Relaxed structures from a DFT study of Re on Hf's site in free-standing monolayer 1T-HfSe2

They can include metastable forms and reference structures, such as a clean host or a free molecule. Learned potentials proposed many of the starting structures, and made any amorphous part.

A slab (Hf35ReSe72, charge -2, net moment 3 μB), relaxed in r2SCAN+rVV10:
108
Lattice="22.5286 0 0 -11.2643 19.5103 0 0 0 19" pbc="T T F"
Se 20.721 1 7.907
Se 9.376 1.087 7.938
Se 13.143 1.083 7.939
Se 16.912 1.071 7.928
Se 0.012 4.296 7.947
Se 7.504 4.339 7.945
Se 11.266 4.339 7.942
Se 15.03 4.331 7.94
Se 18.817 4.299 7.949
Se -1.866 7.57 7.945
Se 5.624 7.585 7.939
Se 9.384 7.597 7.945
Se 13.143 7.594 7.938
Se 16.911 7.583 7.949
Se -3.757 10.844 7.947
Se -0.009 10.832 7.945
Se 3.745 10.836 7.944
Se 7.504 10.847 7.94
Se 11.26 10.859 7.94
Se 15.018 10.862 7.95
Se -5.647 14.12 7.948
Se -1.894 14.094 7.945
Se 1.868 14.09 7.933
Se 5.624 14.097 7.939
Se 9.377 14.119 7.928
Se -0.012 17.343 7.941
Se 3.752 17.341 7.938
Se 7.5 17.342 7.919
Se -7.544 17.381 7.948
Se 11.219 17.446 7.903
Se 1.792 1.039 7.966
Se 5.602 1.084 7.951
Se 3.733 4.317 7.952
Se 1.865 7.571 7.951
Se 13.126 14.156 7.951
Se -3.782 17.349 7.952
Hf 3.695 0.014 9.52
Hf 7.491 0.008 9.501
Hf 11.262 0.004 9.496
Hf 15.033 -0.002 9.496
Hf -1.783 3.087 9.499
Hf 1.857 3.199 9.524
Hf 16.935 3.236 9.475
Hf 5.622 3.251 9.495
Hf 9.386 3.256 9.498
Hf 13.151 3.25 9.498
Hf -3.721 6.444 9.498
Hf -0.006 6.461 9.521
Hf 3.749 6.491 9.501
Hf 7.508 6.509 9.5
Hf 11.267 6.511 9.499
Hf 15.034 6.505 9.488
Hf -1.886 9.743 9.509
Hf 1.873 9.745 9.498
Hf -5.636 9.76 9.499
Hf 5.63 9.759 9.5
Hf 9.387 9.774 9.501
Hf 13.145 9.778 9.488
Hf -3.777 13.014 9.51
Hf -0.008 13.008 9.497
Hf 3.752 13.009 9.498
Hf 7.512 13.026 9.496
Hf -7.551 13.077 9.5
Hf 11.268 13.059 9.473
Hf -5.68 16.281 9.527
Hf -1.894 16.268 9.495
Hf 1.873 16.262 9.497
Hf 5.637 16.266 9.502
Hf 9.403 16.317 9.478
Hf -9.493 16.441 9.501
Re -11.261 19.503 9.499
Hf 7.566 19.502 9.473
Se 18.801 2.137 11.05
Se 15.039 2.17 11.045
Se -1.867 5.364 11.047
Se -3.758 8.656 11.048
Se -5.652 11.935 11.048
Se 9.394 11.948 11.045
Se -7.558 15.22 11.049
Se 7.523 15.2 11.047
Se 5.658 18.436 11.045
Se 9.467 18.477 11.032
Se 0.038 2.066 11.09
Se 3.76 2.176 11.079
Se 7.509 2.178 11.058
Se 11.271 2.175 11.052
Se 1.88 5.4 11.069
Se 5.635 5.422 11.059
Se 9.391 5.427 11.063
Se 13.152 5.424 11.05
Se 16.905 5.4 11.051
Se -0.002 8.659 11.056
Se 3.754 8.67 11.058
Se 7.514 8.682 11.055
Se 11.269 8.686 11.052
Se 15.016 8.675 11.05
Se -1.884 11.924 11.059
Se 1.874 11.922 11.053
Se 5.634 11.933 11.059
Se 13.124 11.949 11.051
Se -3.769 15.188 11.057
Se -0.008 15.181 11.052
Se 3.754 15.181 11.052
Se 11.246 15.222 11.052
Se -1.882 18.435 11.056
Se 1.883 18.432 11.057
Se -9.455 18.518 11.097
Se -5.652 18.45 11.07

A slab (Hf35ReSe72, charge -2, net moment 1 μB), relaxed in HSE06:
108
Lattice="22.623 0 0 -11.3115 19.5921 0 0 0 19" pbc="T T F"
Se 20.734 1.052 7.756
Se 13.201 1.076 7.942
Se 16.995 1.067 7.92
Se 15.097 4.347 7.921
Se 18.919 4.309 7.938
Se 7.528 4.352 7.944
Se 11.312 4.351 7.936
Se 9.421 7.626 7.943
Se 13.204 7.625 7.934
Se 16.997 7.614 7.95
Se 11.311 10.903 7.939
Se 9.424 14.191 7.95
Se 7.554 17.418 7.936
Se 1.762 1.064 7.967
Se 5.604 1.078 7.958
Se 9.41 1.08 7.95
Se 0.014 4.321 7.958
Se 3.731 4.334 7.97
Se -1.858 7.599 7.976
Se 1.865 7.601 7.985
Se 5.638 7.619 7.963
Se -3.759 10.886 7.971
Se -0.005 10.877 7.983
Se 3.759 10.885 7.973
Se 7.533 10.903 7.959
Se 15.089 10.909 7.955
Se 1.881 14.15 7.976
Se -5.662 14.172 7.97
Se -1.893 14.151 7.978
Se 5.653 14.164 7.968
Se 13.185 14.217 7.956
Se -7.571 17.442 7.964
Se -3.793 17.413 7.968
Se -0.005 17.408 7.963
Se 3.781 17.406 7.956
Se 11.273 17.634 7.996
Hf 17.056 3.232 9.439
Hf 3.634 0.018 9.538
Hf 7.496 0.011 9.507
Hf 11.326 0.006 9.506
Hf 15.165 0.006 9.497
Hf 19.053 0.039 9.475
Re 22.434 0.281 9.514
Hf -1.713 2.964 9.503
Hf 1.764 3.134 9.538
Hf 5.598 3.251 9.488
Hf 9.414 3.26 9.489
Hf 13.23 3.252 9.479
Hf -3.705 6.416 9.506
Hf 3.728 6.471 9.522
Hf 7.524 6.525 9.493
Hf 11.322 6.527 9.484
Hf 15.119 6.513 9.472
Hf -5.641 9.77 9.508
Hf -1.891 9.758 9.543
Hf 1.879 9.765 9.537
Hf 5.645 9.788 9.514
Hf 9.424 9.812 9.492
Hf 13.205 9.81 9.484
Hf -7.565 13.103 9.509
Hf -3.788 13.064 9.533
Hf -0.003 13.054 9.534
Hf 3.781 13.072 9.529
Hf 7.553 13.104 9.513
Hf 11.308 13.115 9.478
Hf -1.901 16.339 9.529
Hf 1.898 16.342 9.529
Hf -5.704 16.359 9.543
Hf 5.696 16.373 9.534
Hf 9.472 16.445 9.486
Hf 13.111 16.467 9.513
Hf -0.018 6.444 9.573
Se 11.319 2.188 11.046
Se 15.112 2.186 11.031
Se 9.43 5.445 11.044
Se 13.208 5.441 11.033
Se 16.974 5.407 11.037
Se 11.316 8.712 11.041
Se 15.077 8.697 11.045
Se 13.181 11.987 11.048
Se 5.699 18.53 11.049
Se -9.608 18.641 11.026
Se 3.759 2.172 11.084
Se 7.531 2.186 11.053
Se 18.879 2.151 11.055
Se -1.878 5.361 11.071
Se 1.889 5.413 11.097
Se 5.659 5.431 11.064
Se -3.781 8.679 11.064
Se -0.002 8.692 11.094
Se 3.778 8.7 11.076
Se 7.55 8.708 11.057
Se -5.681 11.978 11.062
Se -1.895 11.97 11.083
Se 1.886 11.972 11.082
Se 5.669 11.982 11.07
Se 9.438 11.989 11.052
Se -3.788 15.248 11.08
Se -0.005 15.247 11.077
Se 3.778 15.248 11.077
Se -7.594 15.279 11.065
Se 7.573 15.272 11.066
Se 11.301 15.27 11.059
Se -5.695 18.528 11.071
Se -1.899 18.521 11.06
Se 1.895 18.52 11.057
Se 9.5 18.579 11.069
Se 0.034 2.153 11.244

A slab (Hf35ReSe72, net moment 3 μB), relaxed in HSE06:
108
Lattice="22.623 0 0 -11.3115 19.5921 0 0 0 19" pbc="T T F"
Se 5.632 1.075 7.947
Se 9.42 1.077 7.94
Se 13.201 1.081 7.941
Se 16.985 1.086 7.943
Se 3.747 4.339 7.946
Se 7.53 4.347 7.926
Se 11.31 4.349 7.924
Se 18.87 4.338 7.947
Se 15.09 4.352 7.935
Se 5.642 7.619 7.938
Se 9.422 7.619 7.922
Se 13.202 7.621 7.929
Se 16.977 7.617 7.943
Se 7.536 10.892 7.937
Se 11.315 10.891 7.931
Se 15.086 10.893 7.942
Se 9.432 14.167 7.939
Se 13.193 14.172 7.943
Se 7.549 17.421 7.942
Se 1.805 1.041 7.977
Se 20.826 1.041 7.964
Se 0.002 4.34 7.952
Se -1.882 7.614 7.951
Se 1.878 7.62 7.953
Se -3.768 10.886 7.95
Se 0 10.886 7.961
Se 3.765 10.89 7.956
Se -1.884 14.15 7.962
Se -5.657 14.156 7.95
Se 1.887 14.152 7.966
Se 5.657 14.158 7.957
Se -7.551 17.424 7.952
Se -3.772 17.41 7.954
Se 0.002 17.408 7.959
Se 3.777 17.413 7.959
Se 11.315 17.515 7.963
Re 0 -0.001 9.504
Hf 3.734 0.001 9.515
Hf 11.312 0 9.502
Hf 15.095 0.003 9.503
Hf 18.89 -0.001 9.494
Hf -1.864 3.228 9.505
Hf 1.867 3.232 9.514
Hf 5.647 3.26 9.487
Hf 9.423 3.263 9.481
Hf 13.2 3.266 9.484
Hf 16.978 3.262 9.497
Hf -3.762 6.516 9.503
Hf -0.002 6.519 9.511
Hf 3.762 6.521 9.501
Hf 7.537 6.529 9.48
Hf 11.312 6.531 9.477
Hf 15.087 6.531 9.49
Hf -5.656 9.796 9.501
Hf -1.887 9.792 9.512
Hf 1.883 9.793 9.517
Hf 5.656 9.796 9.499
Hf 9.428 9.799 9.48
Hf 13.199 9.801 9.488
Hf -7.549 13.076 9.501
Hf -3.775 13.062 9.512
Hf 0 13.061 9.522
Hf 3.774 13.062 9.519
Hf 7.55 13.071 9.499
Hf 11.313 13.073 9.491
Hf -5.667 16.331 9.511
Hf -1.889 16.326 9.52
Hf 1.888 16.33 9.521
Hf 5.664 16.332 9.519
Hf -9.448 16.363 9.503
Hf 9.443 16.359 9.491
Hf -3.783 19.589 9.503
Se -0.003 2.075 11.044
Se 7.535 2.18 11.046
Se 11.309 2.184 11.045
Se 5.655 5.436 11.045
Se 9.425 5.442 11.034
Se 13.194 5.444 11.04
Se 7.546 8.703 11.042
Se 11.311 8.706 11.038
Se 9.432 11.971 11.047
Se 9.507 18.549 11.03
Se -9.515 18.55 11.044
Se 3.763 2.173 11.065
Se 15.083 2.183 11.052
Se 18.862 2.169 11.057
Se -1.881 5.421 11.061
Se 1.88 5.426 11.064
Se 16.968 5.439 11.054
Se -3.774 8.7 11.06
Se -0.002 8.702 11.069
Se 3.775 8.701 11.061
Se 15.079 8.707 11.051
Se -5.665 11.974 11.06
Se -1.89 11.97 11.071
Se 1.889 11.972 11.077
Se 5.668 11.973 11.061
Se 13.193 11.976 11.051
Se -3.777 15.239 11.069
Se 0.002 15.241 11.078
Se 3.781 15.243 11.077
Se 11.309 15.249 11.053
Se -7.558 15.252 11.06
Se 7.564 15.251 11.058
Se -5.672 18.506 11.065
Se -1.889 18.51 11.064
Se 1.892 18.514 11.064
Se 5.679 18.517 11.06

A slab (Hf35ReSe72, charge -1, net moment 2 μB), relaxed in HSE06:
108
Lattice="22.623 0 0 -11.3115 19.5921 0 0 0 19" pbc="T T F"
Se 20.809 1.001 7.898
Se 13.196 1.088 7.94
Se 16.983 1.076 7.922
Se 18.902 4.316 7.949
Se 11.314 4.358 7.943
Se 15.095 4.35 7.932
Se 9.425 7.627 7.943
Se 13.203 7.628 7.936
Se 16.988 7.617 7.948
Se 3.759 10.88 7.949
Se 7.535 10.893 7.94
Se 11.31 10.905 7.931
Se 15.086 10.912 7.948
Se 1.872 14.148 7.948
Se 5.645 14.153 7.937
Se 9.418 14.179 7.921
Se 13.184 14.22 7.949
Se -0.014 17.416 7.949
Se 3.764 17.413 7.937
Se 7.53 17.415 7.908
Se 11.267 17.53 7.899
Se 1.801 1.047 7.976
Se 5.626 1.09 7.965
Se 9.414 1.091 7.952
Se 0.02 4.312 7.956
Se 3.752 4.338 7.966
Se 7.537 4.357 7.95
Se -1.869 7.601 7.957
Se 1.874 7.602 7.963
Se 5.647 7.617 7.953
Se -3.768 10.891 7.955
Se -0.011 10.877 7.959
Se -5.667 14.182 7.956
Se -1.902 14.152 7.959
Se -3.796 17.422 7.963
Se -7.571 17.462 7.957
Hf 3.7 0.019 9.536
Hf 7.512 0.003 9.512
Hf 11.308 0.004 9.5
Hf 15.103 0.005 9.488
Re 22.617 0.007 9.5
Hf -1.773 3.069 9.5
Hf 1.862 3.206 9.536
Hf 5.646 3.265 9.507
Hf 9.429 3.27 9.501
Hf 13.217 3.269 9.492
Hf 17.019 3.252 9.465
Hf -3.731 6.461 9.501
Hf -0.016 6.479 9.536
Hf 3.755 6.514 9.513
Hf 7.54 6.539 9.502
Hf 11.323 6.543 9.493
Hf 15.108 6.534 9.48
Hf -5.658 9.799 9.501
Hf -1.902 9.775 9.523
Hf 1.871 9.779 9.511
Hf 5.654 9.801 9.501
Hf 9.434 9.82 9.491
Hf 13.208 9.826 9.479
Hf -7.585 13.137 9.5
Hf -3.802 13.066 9.523
Hf -0.017 13.057 9.51
Hf 3.765 13.061 9.5
Hf 7.552 13.087 9.488
Hf 11.321 13.12 9.463
Hf -5.712 16.348 9.537
Hf -1.911 16.331 9.51
Hf 1.878 16.331 9.5
Hf 5.661 16.334 9.494
Hf 9.445 16.397 9.464
Hf -9.543 16.529 9.5
Hf 7.604 19.582 9.466
Se 18.878 2.138 11.045
Se 15.102 2.178 11.038
Se 13.208 5.447 11.044
Se 16.974 5.418 11.046
Se 11.317 8.723 11.043
Se 15.075 8.709 11.047
Se 5.66 11.984 11.049
Se 9.432 11.999 11.037
Se 13.174 11.999 11.045
Se 7.554 15.264 11.035
Se 11.285 15.288 11.043
Se 1.891 18.51 11.048
Se 5.678 18.511 11.035
Se 9.503 18.554 11.026
Se 0.039 2.07 11.102
Se 3.775 2.185 11.093
Se 7.542 2.187 11.064
Se 11.32 2.184 11.053
Se -1.878 5.379 11.053
Se 1.887 5.422 11.08
Se 5.66 5.447 11.065
Se 9.434 5.452 11.054
Se -3.78 8.688 11.054
Se -0.004 8.694 11.07
Se 3.771 8.708 11.062
Se 7.546 8.72 11.053
Se -5.683 11.983 11.053
Se -1.897 11.972 11.066
Se 1.88 11.973 11.059
Se -3.788 15.25 11.07
Se -0.007 15.243 11.059
Se 3.769 15.243 11.051
Se -7.597 15.285 11.052
Se -5.677 18.525 11.079
Se -1.891 18.513 11.061
Se -9.505 18.598 11.101

A slab (Hf35ReSe72, charge -1, net moment 2 μB), relaxed in HSE06:
108
Lattice="22.623 0 0 -11.3115 19.5921 0 0 0 19" pbc="T T F"
Se 1.768 1.07 7.9
Se 5.593 1.064 7.948
Se 9.409 1.071 7.948
Se 13.214 1.071 7.948
Se 17.03 1.064 7.948
Se 20.853 1.069 7.898
Se 3.746 4.347 7.922
Se 7.527 4.345 7.931
Se 11.311 4.344 7.935
Se 15.096 4.345 7.93
Se 18.877 4.347 7.921
Se 0 4.363 7.908
Se -1.882 7.626 7.937
Se 1.882 7.626 7.937
Se 5.65 7.62 7.94
Se 9.423 7.616 7.943
Se 13.199 7.616 7.943
Se 16.973 7.62 7.94
Se -3.774 10.896 7.948
Se 0 10.897 7.948
Se 3.773 10.896 7.949
Se 7.543 10.893 7.953
Se 11.311 10.887 7.95
Se 15.079 10.894 7.952
Se -5.67 14.169 7.963
Se -1.891 14.163 7.958
Se 1.891 14.163 7.958
Se 5.67 14.169 7.964
Se 9.436 14.174 7.966
Se 13.186 14.174 7.966
Se -7.592 17.418 7.957
Se -3.8 17.409 7.957
Se 0 17.41 7.955
Se 3.8 17.409 7.957
Se 7.591 17.418 7.957
Se 11.31 17.508 7.976
Hf 3.541 0 9.5
Hf 7.458 0 9.5
Hf 11.312 0 9.501
Hf 15.167 0 9.501
Hf 19.084 0 9.501
Re 22.62 0 9.501
Hf -1.84 3.215 9.465
Hf 1.84 3.216 9.465
Hf 5.614 3.227 9.463
Hf 9.411 3.241 9.479
Hf 13.212 3.241 9.478
Hf 17.009 3.227 9.462
Hf -3.759 6.508 9.488
Hf 0 6.523 9.494
Hf 3.759 6.509 9.489
Hf 7.529 6.511 9.492
Hf 11.312 6.515 9.492
Hf 15.094 6.511 9.491
Hf -5.656 9.796 9.5
Hf -1.888 9.8 9.5
Hf 1.887 9.801 9.5
Hf 5.655 9.796 9.501
Hf 9.424 9.792 9.502
Hf 13.199 9.792 9.501
Hf -7.553 13.084 9.512
Hf -3.783 13.081 9.51
Hf 0 13.078 9.509
Hf 3.782 13.081 9.51
Hf 7.552 13.083 9.513
Hf 11.311 13.07 9.507
Hf -5.697 16.365 9.538
Hf -1.9 16.352 9.523
Hf 1.9 16.352 9.523
Hf 5.697 16.366 9.538
Hf 9.471 16.376 9.536
Hf 13.151 16.378 9.535
Se 0 2.084 11.025
Se 3.72 2.174 11.044
Se 7.512 2.183 11.044
Se 11.312 2.183 11.047
Se 15.112 2.183 11.044
Se 18.903 2.175 11.044
Se -1.875 5.419 11.035
Se 1.874 5.419 11.035
Se 5.641 5.424 11.038
Se 9.42 5.429 11.043
Se 13.203 5.429 11.043
Se 16.981 5.423 11.037
Se -3.768 8.699 11.049
Se 3.767 8.699 11.049
Se 0 8.706 11.051
Se 7.538 8.697 11.053
Se 11.312 8.696 11.053
Se 15.085 8.697 11.052
Se -5.661 11.973 11.061
Se -1.888 11.977 11.058
Se 1.888 11.977 11.058
Se 5.661 11.973 11.061
Se 9.429 11.967 11.064
Se 13.194 11.967 11.064
Se -7.566 15.246 11.079
Se -3.785 15.248 11.07
Se 0 15.248 11.066
Se 3.784 15.248 11.071
Se 7.565 15.245 11.08
Se 11.312 15.23 11.093
Se -9.543 18.524 11.102
Se -5.719 18.529 11.052
Se -1.903 18.521 11.053
Se 1.902 18.522 11.054
Se 5.718 18.529 11.053
Se 9.542 18.522 11.102

A slab (Hf35ReSe72, charge -2, net moment 1 μB), relaxed in HSE06:
108
Lattice="22.623 0 0 -11.3115 19.5921 0 0 0 19" pbc="T T F"
Se 1.825 1.068 7.805
Se 11.29 17.471 7.781
Se 20.937 0.971 7.911
Se 5.59 1.059 7.896
Se 9.408 1.067 7.894
Se 13.21 1.069 7.892
Se 17.016 1.061 7.879
Se 0.008 4.341 7.865
Se 3.745 4.339 7.856
Se 7.532 4.345 7.859
Se 11.315 4.343 7.866
Se 15.101 4.341 7.867
Se 18.901 4.32 7.876
Se -1.877 7.616 7.891
Se 1.871 7.617 7.881
Se 5.645 7.618 7.863
Se 9.424 7.619 7.858
Se 13.207 7.621 7.861
Se 16.99 7.617 7.883
Se -3.771 10.904 7.902
Se -0.011 10.893 7.902
Se 3.759 10.892 7.882
Se 7.534 10.893 7.862
Se 11.313 10.898 7.853
Se 15.09 10.914 7.885
Se -5.67 14.193 7.921
Se -1.904 14.162 7.92
Se 1.873 14.158 7.905
Se 5.648 14.164 7.882
Se 9.422 14.178 7.852
Se 13.187 14.228 7.89
Se -7.58 17.44 7.908
Se -3.813 17.408 7.925
Se -0.016 17.407 7.91
Se 3.776 17.41 7.898
Se 7.553 17.415 7.865
Hf 11.284 -0.002 9.448
Hf -1.79 3.132 9.411
Hf 1.847 3.167 9.429
Hf 5.607 3.214 9.391
Hf 9.405 3.244 9.411
Hf 17.022 3.233 9.402
Hf 13.211 3.251 9.416
Hf -3.744 6.49 9.435
Hf 3.756 6.493 9.419
Hf 7.528 6.515 9.41
Hf 11.313 6.531 9.407
Hf 15.101 6.526 9.411
Hf -5.669 9.822 9.438
Hf 1.88 9.787 9.445
Hf 5.657 9.797 9.424
Hf 9.432 9.816 9.408
Hf 13.204 9.827 9.403
Hf 3.776 13.071 9.447
Hf 7.567 13.095 9.417
Hf 11.331 13.132 9.383
Hf -7.601 13.171 9.448
Hf 9.497 16.411 9.424
Re -11.032 19.409 9.413
Hf 3.819 19.588 9.443
Hf 7.704 19.576 9.41
Hf 0 6.489 9.454
Hf -1.899 9.791 9.459
Hf -3.815 13.09 9.479
Hf -0.02 13.073 9.466
Hf 1.884 16.341 9.466
Hf 5.694 16.347 9.458
Hf -5.758 16.384 9.526
Hf -1.932 16.351 9.483
Hf -9.574 16.603 9.476
Hf -7.833 19.577 9.481
Hf -3.89 19.589 9.455
Se 0.06 1.998 10.946
Se 3.741 2.191 11.002
Se 7.516 2.196 10.984
Se 11.311 2.191 10.984
Se 15.108 2.183 10.98
Se 18.899 2.15 10.975
Se -1.869 5.382 10.981
Se 1.888 5.413 10.978
Se 5.652 5.431 10.963
Se 9.426 5.442 10.964
Se 13.202 5.442 10.966
Se 16.976 5.42 10.975
Se -3.778 8.687 10.991
Se -0.001 8.696 10.999
Se 3.775 8.696 10.977
Se 7.547 8.706 10.965
Se 11.313 8.711 10.96
Se 15.07 8.704 10.975
Se -5.686 11.975 11.002
Se -1.896 11.97 11.014
Se 1.887 11.971 11.001
Se 5.668 11.974 10.978
Se 9.436 11.984 10.959
Se 13.167 11.986 10.976
Se -3.791 15.248 11.037
Se -0.004 15.246 11.019
Se 3.781 15.242 11.004
Se 7.569 15.249 10.978
Se -7.602 15.269 11.029
Se 11.285 15.26 10.998
Se -5.707 18.538 11.034
Se -1.901 18.527 11.01
Se 1.901 18.519 11.001
Se 5.718 18.519 10.986
Se 9.603 18.533 10.951
Se -9.424 18.509 11.219

A slab (Hf35ReSe72, net moment 3 μB), relaxed in rev-vdW-DF2:
108
Lattice="22.4991 0 0 -11.2495 19.4848 0 0 0 19" pbc="T T F"
Se 1.785 1.03 7.931
Se 20.713 1.03 7.933
Se 5.596 1.075 7.928
Se 9.367 1.082 7.93
Se 13.133 1.082 7.932
Se 16.904 1.075 7.93
Se 0 4.302 7.918
Se 3.729 4.309 7.926
Se 7.492 4.326 7.931
Se 11.25 4.33 7.936
Se 15.008 4.325 7.931
Se 18.77 4.308 7.927
Se -1.871 7.565 7.921
Se 1.871 7.565 7.921
Se 5.621 7.572 7.93
Se 9.375 7.579 7.937
Se 13.125 7.579 7.936
Se 16.878 7.571 7.929
Se -3.752 10.824 7.921
Se 0 10.821 7.918
Se 3.753 10.825 7.923
Se 7.504 10.833 7.934
Se 11.25 10.835 7.935
Se 14.995 10.833 7.932
Se -5.635 14.082 7.924
Se -1.879 14.075 7.919
Se 1.88 14.075 7.921
Se 5.635 14.083 7.928
Se 9.383 14.101 7.934
Se 13.115 14.101 7.932
Se -7.525 17.333 7.921
Se -3.763 17.323 7.923
Se 0.001 17.322 7.923
Se 3.764 17.323 7.927
Se 7.524 17.333 7.925
Se 11.249 17.421 7.936
Re 0 -0.001 9.5
Hf 3.693 0.001 9.497
Hf 7.479 0.001 9.499
Hf 11.25 0 9.5
Hf 15.02 0.001 9.502
Hf 18.804 0.001 9.501
Hf -1.847 3.198 9.498
Hf 1.846 3.201 9.496
Hf 5.609 3.239 9.495
Hf 9.37 3.244 9.504
Hf 13.129 3.244 9.505
Hf 16.888 3.241 9.496
Hf -3.739 6.477 9.496
Hf 0 6.479 9.499
Hf 3.74 6.478 9.497
Hf 7.495 6.493 9.505
Hf 11.25 6.495 9.511
Hf 15.005 6.494 9.505
Hf -5.624 9.742 9.499
Hf -1.877 9.737 9.492
Hf 1.876 9.736 9.493
Hf 5.625 9.743 9.501
Hf 9.374 9.748 9.508
Hf 13.126 9.75 9.507
Hf -7.509 13.008 9.502
Hf -3.756 12.993 9.494
Hf 0 12.99 9.488
Hf 3.755 12.992 9.497
Hf 7.51 13.007 9.503
Hf 11.249 13.007 9.502
Hf -5.64 16.247 9.501
Hf -1.881 16.241 9.495
Hf 1.878 16.241 9.496
Hf 5.637 16.245 9.506
Hf 9.4 16.287 9.504
Hf 13.095 16.284 9.501
Se 0.001 2.063 11.064
Se 3.725 2.152 11.075
Se 7.486 2.162 11.074
Se 11.249 2.163 11.077
Se 15.014 2.163 11.076
Se 18.774 2.152 11.077
Se -1.866 5.384 11.067
Se 1.866 5.384 11.067
Se 5.615 5.402 11.073
Se 9.37 5.41 11.079
Se 13.129 5.41 11.08
Se 16.885 5.403 11.074
Se 0 8.65 11.065
Se -3.746 8.652 11.067
Se 3.745 8.652 11.068
Se 7.497 8.661 11.078
Se 11.25 8.665 11.082
Se 15.003 8.661 11.077
Se -5.628 11.914 11.069
Se -1.876 11.906 11.063
Se 1.875 11.906 11.064
Se 5.629 11.914 11.071
Se 9.379 11.921 11.079
Se 13.122 11.92 11.078
Se -7.519 15.178 11.071
Se -3.758 15.16 11.067
Se 0 15.155 11.064
Se 3.758 15.159 11.07
Se 7.52 15.177 11.074
Se 11.25 15.183 11.081
Se -5.655 18.41 11.069
Se -1.884 18.403 11.068
Se 1.883 18.403 11.07
Se 5.654 18.411 11.073
Se -9.463 18.455 11.066
Se 9.464 18.455 11.068

A slab (Hf35ReSe72, charge -1, net moment 2 μB), relaxed in rev-vdW-DF2:
108
Lattice="22.4991 0 0 -11.2495 19.4848 0 0 0 19" pbc="T T F"
Se 1.78 1.028 7.945
Se 20.711 0.998 7.875
Se 5.586 1.073 7.945
Se 9.362 1.078 7.932
Se 13.13 1.077 7.922
Se 16.904 1.063 7.906
Se 0.015 4.283 7.934
Se 3.722 4.302 7.945
Se 7.49 4.325 7.929
Se 11.252 4.329 7.923
Se 15.017 4.321 7.912
Se 18.802 4.29 7.927
Se -1.855 7.555 7.941
Se 1.863 7.555 7.947
Se 5.614 7.569 7.935
Se 9.374 7.581 7.925
Se 13.132 7.582 7.916
Se 16.899 7.572 7.929
Se -3.744 10.828 7.939
Se -0.008 10.813 7.944
Se 3.743 10.819 7.934
Se 7.497 10.832 7.924
Se 11.25 10.844 7.913
Se 15.006 10.848 7.929
Se -5.635 14.101 7.941
Se -1.889 14.071 7.943
Se 1.868 14.068 7.934
Se 5.623 14.078 7.923
Se 9.372 14.106 7.906
Se 13.116 14.138 7.927
Se -3.776 17.32 7.945
Se -0.008 17.316 7.932
Se 3.754 17.315 7.922
Se 7.507 17.325 7.892
Se -7.534 17.357 7.934
Se 11.219 17.437 7.876
Re -0.001 0 9.501
Hf 3.667 0.007 9.532
Hf 7.468 -0.001 9.509
Hf 11.25 0 9.498
Hf 15.032 0.003 9.488
Hf -1.773 3.069 9.501
Hf 1.842 3.173 9.53
Hf 5.606 3.236 9.501
Hf 9.375 3.245 9.495
Hf 13.146 3.245 9.488
Hf 16.928 3.231 9.462
Hf -3.709 6.426 9.501
Hf -0.011 6.439 9.539
Hf 3.733 6.468 9.512
Hf 7.498 6.495 9.497
Hf 11.262 6.502 9.491
Hf 15.028 6.495 9.476
Hf -5.624 9.742 9.501
Hf -1.889 9.717 9.525
Hf 1.865 9.722 9.511
Hf 5.625 9.742 9.501
Hf 9.383 9.761 9.49
Hf 13.139 9.767 9.476
Hf -3.778 12.99 9.525
Hf -0.012 12.983 9.509
Hf 3.751 12.988 9.503
Hf 7.517 13.016 9.489
Hf 11.261 13.044 9.462
Hf -7.539 13.058 9.501
Hf -1.897 16.24 9.51
Hf 1.874 16.24 9.502
Hf 5.641 16.247 9.497
Hf -5.679 16.255 9.538
Hf 9.405 16.311 9.467
Hf 13.02 16.413 9.5
Hf 7.581 19.477 9.469
Se 0.031 2.047 11.125
Se 18.783 2.128 11.066
Se 3.743 2.161 11.107
Se 7.496 2.17 11.076
Se 11.258 2.168 11.065
Se 15.025 2.164 11.053
Se -1.866 5.347 11.074
Se 1.877 5.377 11.094
Se 5.627 5.406 11.077
Se 9.381 5.415 11.065
Se 13.138 5.413 11.057
Se 16.884 5.383 11.06
Se -3.757 8.636 11.072
Se 0 8.641 11.089
Se 3.752 8.652 11.077
Se 7.507 8.665 11.068
Se 11.257 8.671 11.057
Se 14.994 8.656 11.063
Se -5.649 11.913 11.072
Se -1.882 11.904 11.084
Se 1.875 11.905 11.076
Se 5.635 11.916 11.066
Se 9.387 11.93 11.054
Se 13.104 11.93 11.06
Se -7.552 15.195 11.073
Se -3.767 15.165 11.088
Se -0.003 15.157 11.075
Se 3.759 15.161 11.069
Se 7.526 15.183 11.054
Se 11.234 15.203 11.065
Se -5.654 18.422 11.092
Se -1.88 18.409 11.075
Se 1.887 18.407 11.064
Se 5.662 18.412 11.054
Se -9.462 18.487 11.125
Se 9.468 18.455 11.054
